Relaxed surfaces of GeTeGa2 (I-42d)

Miller indices refer to the conventional cell with roughly a = 5.9 Å, c = 11.9 Å. A slab's termination, or an adsorbate's site, needn't be the most stable one. Unless it was free, the lattice is the bulk crystal's, which may come from another functional.

A (110) slab (12 Ga, 6 Ge and 6 Te atoms), relaxed in r2SCAN+rVV10:
24
Lattice="7.2744 0 0 -2.4361 6.8543 0 0 0 25.1201" pbc="T T F"
Ge -1.14 3.225 6.85
Te 3.663 0.048 7.225
Ga -0.988 5.503 7.7
Ga 3.969 2.694 7.877
Ga 0.017 2.799 9.026
Te 7.203 0.066 9.409
Ge 2.32 3.509 9.448
Ga 2.221 5.94 9.563
Ga 3.411 2.489 11.389
Te 5.977 3.471 11.431
Ge 3.568 0.063 11.507
Ga -1.176 6.185 11.715
Ga 2.461 6.185 13.405
Ge 7.206 0.063 13.614
Ga -0.226 2.489 13.731
Te 2.34 3.471 13.689
Ga -1.417 5.94 15.557
Te 3.566 0.066 15.711
Ge 5.957 3.509 15.672
Ga 3.654 2.799 16.094
Ga 0.332 2.694 17.243
Ga 2.649 5.503 17.42
Te 0.026 0.048 17.895
Ge 2.497 3.225 18.27

A (102) slab (20 Ga, 10 Ge and 10 Te atoms), relaxed in r2SCAN+rVV10:
40
Lattice="5.9326 0 0 0 16.7946 0 0 0 23.0303" pbc="T T F"
Ge 3.255 6.362 6.909
Ge 3.113 10.592 6.862
Te 2.989 2.102 7.222
Te 2.927 14.686 7.194
Ga 2.096 8.477 7.574
Ga 1.893 4.536 7.719
Ga 1.681 12.293 7.848
Ga 1.588 16.785 7.968
Ga 4.27 10.679 9.052
Ga 4.015 6.365 9.291
Te 5.842 8.421 9.304
Ge 5.782 12.565 9.398
Ga 4.549 14.654 9.38
Te 5.807 4.209 9.457
Ge 5.726 16.775 9.538
Ga 4.314 1.946 9.625
Ga 1.352 0.162 11.435
Ga 1.664 4.202 11.515
Ge 2.863 6.322 11.453
Te 2.856 10.512 11.484
Ga 1.074 12.6 11.515
Te 2.856 14.687 11.546
Ge 2.863 2.083 11.578
Ga 1.352 8.243 11.595
Ga 4.314 6.458 13.405
Ge 5.726 8.424 13.492
Te 5.807 4.196 13.573
Ge 5.782 12.634 13.632
Ga 4.015 2.039 13.74
Ga 4.549 10.545 13.65
Te 5.842 16.778 13.727
Ga 4.27 14.52 13.979
Ga 1.588 8.414 15.062
Ga 1.681 12.906 15.182
Ga 1.893 3.869 15.311
Ga 2.096 16.722 15.456
Te 2.989 6.303 15.809
Te 2.927 10.513 15.836
Ge 3.255 2.042 16.121
Ge 3.113 14.607 16.168

A (211) slab (16 Ga, 8 Ge and 8 Te atoms), relaxed in r2SCAN+rVV10 with the first 13 atoms held:
32
Lattice="7.2744 0 0 0.0169 11.1044 0 0 0 24.0639" pbc="T T F"
Ga 0.12 6.928 10.158
Te 1.218 2.381 10.367
Ga 5.962 3.245 10.92
Te 0.017 9.52 11.014
Ga 4.76 10.524 11.223
Ge 6.073 5.554 11.661
Ga 3.757 6.277 11.755
Ge 4.855 1.588 12.309
Ga 2.539 2.17 12.748
Te 3.654 8.727 12.956
Ga 1.123 9.591 13.51
Te 2.436 4.762 13.604
Ga 7.18 5.766 13.812
Ge 7.145 10.398 6.936
Te 6.341 7.796 7.695
Ga 5.222 0.446 7.975
Te 5.108 3.14 8.254
Ga 3.92 8.109 8.629
Ga 1.118 10.987 9.039
Ge 3.473 10.402 9.116
Ga 2.863 4.088 9.182
Ge 2.482 6.42 9.634
Ge 1.236 0.824 14.344
Ga 6.174 1.555 14.391
Ge 7.15 7.98 14.902
Ga 4.753 8.413 15.548
Te 6.283 3.955 15.606
Ga 2.928 1.838 15.899
Ga 3.665 4.433 16.078
Te 4.908 0.042 16.312
Ga 1.694 7.378 16.356
Ge 3.779 6.729 17.306

A (112) slab (12 Ga, 6 Ge and 6 Te atoms), relaxed in r2SCAN+rVV10 with the first 12 atoms held:
24
Lattice="7.2744 0 0 0 8.3899 0 0 0 24.5415" pbc="T T F"
Ga 2.531 4.009 10.557
Ga 6.168 6.479 10.557
Ga 2.316 0.186 10.862
Ga 5.953 1.911 10.862
Ge 0 0 11.566
Ge 3.637 2.097 11.566
Te 0 4.195 11.566
Te 3.637 6.292 11.566
Ga 3.749 2.284 13.984
Ga 0.112 8.204 13.984
Ga 7.171 4.381 14.289
Ga 3.534 6.106 14.289
Ga 1.39 6 8.014
Ga 4.923 8.231 7.994
Te 2.334 0.106 8.067
Te 6.214 2.12 8.135
Ge 2.262 3.745 8.061
Ga 4.61 4.315 8.05
Ge 6.188 6.185 8.073
Ge 4.852 4.192 14.848
Te 1.225 2.078 15.056
Ge 1.225 6.288 15.081
Te 4.893 8.381 15.072
Ga 0.212 7.997 16.874
